Relaxed surfaces of TaAlCo2 (Fm-3m)

Miller indices refer to the conventional cell with roughly a = 5.9 Å. A slab's termination, or an adsorbate's site, needn't be the most stable one. Unless it was free, the lattice is the bulk crystal's, which may come from another functional.

A (110) slab (4 Al, 8 Co and 4 Ta atoms, net moment 0.8 μB), relaxed in RPBE:
16
Lattice="4.2407 0 0 0 5.9972 0 0 0 21.261" pbc="T T F"
Al 0 2.999 7.376
Ta 0 0 7.486
Co 2.12 1.494 7.61
Co 2.12 4.504 7.61
Ta 2.12 2.999 9.542
Al 2.12 0 9.584
Co 0 1.471 9.556
Co 0 4.526 9.556
Ta 0 0 11.719
Co 2.12 1.528 11.705
Al 0 2.999 11.677
Co 2.12 4.469 11.705
Co 0 1.505 13.651
Co 0 4.492 13.651
Ta 2.12 2.999 13.775
Al 2.12 0 13.885

A (110) slab with H added as an adsorbate (8 Al, 16 Co, 1 H and 8 Ta atoms, net moment 2 μB), relaxed in RPBE with the first 16 atoms held:
33
Lattice="4.2407 5.9972 0 -4.2407 5.9972 0 0 0 21.261" pbc="T T F"
Al 0 2.999 6.126
Al 0 8.996 6.126
Ta 0 0 6.236
Ta 0 5.997 6.236
Co -2.12 4.504 6.36
Co 2.12 4.504 6.36
Co -2.12 7.491 6.36
Co 2.12 7.491 6.36
Co 0 1.471 8.306
Ta -2.12 2.999 8.292
Ta 2.12 2.999 8.292
Co 0 4.526 8.306
Al -2.12 5.997 8.334
Al 2.12 5.997 8.334
Co 0 7.468 8.306
Co 0 10.524 8.306
Al -0.001 2.998 10.396
Al -0.002 8.995 10.431
Co -2.117 4.47 10.464
Co 2.111 4.471 10.463
Ta -0.002 6.004 10.469
Co -2.13 7.522 10.462
Co 2.124 7.523 10.463
Ta -0.002 11.987 10.47
Co -0.007 1.534 12.398
Co -0.008 4.46 12.398
Co -0.004 7.518 12.407
Co -0.004 10.473 12.408
Ta 2.121 2.998 12.542
Ta 2.113 8.995 12.544
Al -2.124 5.998 12.625
Al 2.116 5.996 12.626
H -0.007 2.997 13.434

A (110) slab with N added as an adsorbate (8 Al, 16 Co, 1 N and 8 Ta atoms, net moment 2.6 μB), relaxed in RPBE with the first 16 atoms held:
33
Lattice="4.2407 5.9972 0 -4.2407 5.9972 0 0 0 21.261" pbc="T T F"
Al 0 2.999 6.126
Al 0 8.996 6.126
Ta 0 0 6.236
Ta 0 5.997 6.236
Co -2.12 4.504 6.36
Co 2.12 4.504 6.36
Co -2.12 7.491 6.36
Co 2.12 7.491 6.36
Co 0 1.471 8.306
Ta -2.12 2.999 8.292
Ta 2.12 2.999 8.292
Co 0 4.526 8.306
Al -2.12 5.997 8.334
Al 2.12 5.997 8.334
Co 0 7.468 8.306
Co 0 10.524 8.306
Al 0 2.998 10.408
Co -2.089 4.446 10.466
Co 2.089 4.446 10.466
Ta 0 6.043 10.456
Co -2.151 7.549 10.467
Co 2.151 7.549 10.467
Al 0 8.996 10.466
Ta 0 11.949 10.456
Co 0 7.533 12.435
Co 0 10.459 12.434
Co 0 1.242 12.455
Co 0 4.753 12.457
Ta -2.027 2.999 12.576
Ta 2.027 2.999 12.576
Al -2.12 5.998 12.617
Al 2.12 5.998 12.617
N 0 2.997 13.151
